Relaxed crystal structures

La3CuO3Se2 (P4/nmm), relaxed in r2SCAN:
{"group": "P4/nmm", "origin": 2, "cell": {"a": 4.036, "c": 21.621}, "sites": [["O", "2a", 0.75, 0.25, 0], ["La", "2c", 0.25, 0.25, 0.0572], ["Se", "2c", 0.25, 0.25, 0.8526], ["La", "2c", 0.25, 0.25, 0.2376], ["O", "4f", 0.75, 0.25, 0.2949], ["La", "2c", 0.25, 0.25, 0.6475], ["Se", "2c", 0.25, 0.25, 0.4314], ["Cu", "2b", 0.75, 0.25, 0.5]]}

Ba3Cu2Sc2O5Se2 (I4/mmm), relaxed in r2SCAN:
{"group": "I4/mmm", "cell": {"a": 4.175, "c": 27.854}, "sites": [["Ba", "2b", 0, 0, 0.5], ["Ba", "4e", 0, 0, 0.3581], ["Sc", "4e", 0, 0, 0.0709], ["O", "8g", 0, 0.5, 0.0807], ["O", "2a", 0, 0, 0], ["Cu", "4d", 0, 0.5, 0.25], ["Se", "4e", 0, 0, 0.1995]]}

BaSr2Cu2Sc2O5Se2 (I4/mmm), relaxed in r2SCAN:
{"group": "I4/mmm", "cell": {"a": 4.126, "c": 26.743}, "sites": [["Ba", "2b", 0, 0, 0.5], ["Sr", "4e", 0, 0, 0.359], ["Sc", "4e", 0, 0, 0.0749], ["O", "8g", 0, 0.5, 0.085], ["O", "2a", 0, 0, 0], ["Cu", "4d", 0, 0.5, 0.25], ["Se", "4e", 0, 0, 0.1961]]}

Ba2SrCu2Sc2O5Se2 (Cmmm), relaxed in r2SCAN:
{"group": "Cmmm", "cell": {"a": 27.279, "b": 5.876, "c": 5.88}, "sites": [["O", "2a", 0, 0, 0], ["O", "2c", 0.5, 0, 0.5], ["Ba", "2b", 0.5, 0, 0], ["Ba", "2d", 0, 0, 0.5], ["Ba", "4g", 0.3557, 0, 0], ["Sr", "4h", 0.138, 0, 0.5], ["Sc", "4g", 0.0729, 0, 0], ["Sc", "4h", 0.4271, 0, 0.5], ["Se", "4g", 0.1988, 0, 0], ["Se", "4h", 0.303, 0, 0.5], ["O", "16r", 0.0827, 0.2469, 0.2531], ["Cu", "8m", 0.25, 0.25, 0.26]]}

Sr3Cu2Al2O5Se2 (I4/mmm), relaxed in r2SCAN:
{"group": "I4/mmm", "cell": {"a": 3.823, "c": 27.505}, "sites": [["Sr", "2b", 0, 0, 0.5], ["Sr", "4e", 0, 0, 0.3652], ["Al", "4e", 0, 0, 0.0647], ["O", "8g", 0, 0.5, 0.0753], ["O", "2a", 0, 0, 0], ["Cu", "4d", 0, 0.5, 0.25], ["Se", "4e", 0, 0, 0.1923]]}

Sr2CuScO3Se (P4/nmm), relaxed in r2SCAN:
{"group": "P4/nmm", "origin": 2, "cell": {"a": 4.07, "c": 15.715}, "sites": [["Cu", "2a", 0.75, 0.25, 0], ["Se", "2c", 0.25, 0.25, 0.0936], ["Sr", "2c", 0.25, 0.25, 0.8119], ["O", "4f", 0.75, 0.25, 0.2872], ["Sc", "2c", 0.25, 0.25, 0.3077], ["O", "2c", 0.25, 0.25, 0.4333], ["Sr", "2c", 0.25, 0.25, 0.5861]]}

La4Cu2WO8Se2 (Ccce), relaxed in r2SCAN:
{"group": "Ccce", "origin": 1, "cell": {"a": 33.745, "b": 5.763, "c": 5.763}, "sites": [["W", "4a", 0, 0, 0], ["O", "16i", 0.0337, 0.1698, 0.1698], ["La", "8e", 0.4169, 0, 0], ["O", "16i", 0.1198, 0.253, 0.2531], ["La", "8e", 0.1565, 0, 0], ["Se", "8e", 0.2934, 0, 0], ["Cu", "8h", 0.25, 0.25, 0.2499]]}

La4Cu2O4(SO4)Se2 (Ccce), relaxed in r2SCAN:
{"group": "Ccce", "origin": 1, "cell": {"a": 32.204, "b": 5.81, "c": 5.81}, "sites": [["S", "4a", 0, 0, 0], ["O", "16i", 0.0283, 0.1425, 0.1425], ["La", "8e", 0.423, 0, 0], ["O", "16i", 0.1148, 0.2543, 0.2543], ["La", "8e", 0.1528, 0, 0], ["Se", "8e", 0.2949, 0, 0], ["Cu", "8h", 0.25, 0.25, 0.2499]]}

La4Cu2O4(SO4)Se2 (Ccce), relaxed in HSEsol:
{"group": "Ccce", "origin": 1, "cell": {"a": 31.905, "b": 5.75, "c": 5.75}, "sites": [["S", "4a", 0, 0, 0], ["O", "16i", 0.0283, 0.1428, 0.1428], ["La", "8e", 0.4229, 0, 0], ["O", "16i", 0.1149, 0.2538, 0.2538], ["La", "8e", 0.1529, 0, 0], ["Se", "8e", 0.2955, 0, 0], ["Cu", "8h", 0.25, 0.25, 0.2499]]}

La4Cu2O5Se2 (P-4m2), relaxed in r2SCAN:
{"group": "P-4m2", "cell": {"a": 4.04, "c": 14.608}, "sites": [["O", "1a", 0, 0, 0], ["La", "2g", 0, 0.5, 0.1094], ["O", "2e", 0, 0, 0.2042], ["O", "2f", 0.5, 0.5, 0.1871], ["La", "2g", 0, 0.5, 0.7179], ["Se", "2g", 0, 0.5, 0.3987], ["Cu", "1c", 0.5, 0.5, 0.5], ["Cu", "1d", 0, 0, 0.5]]}
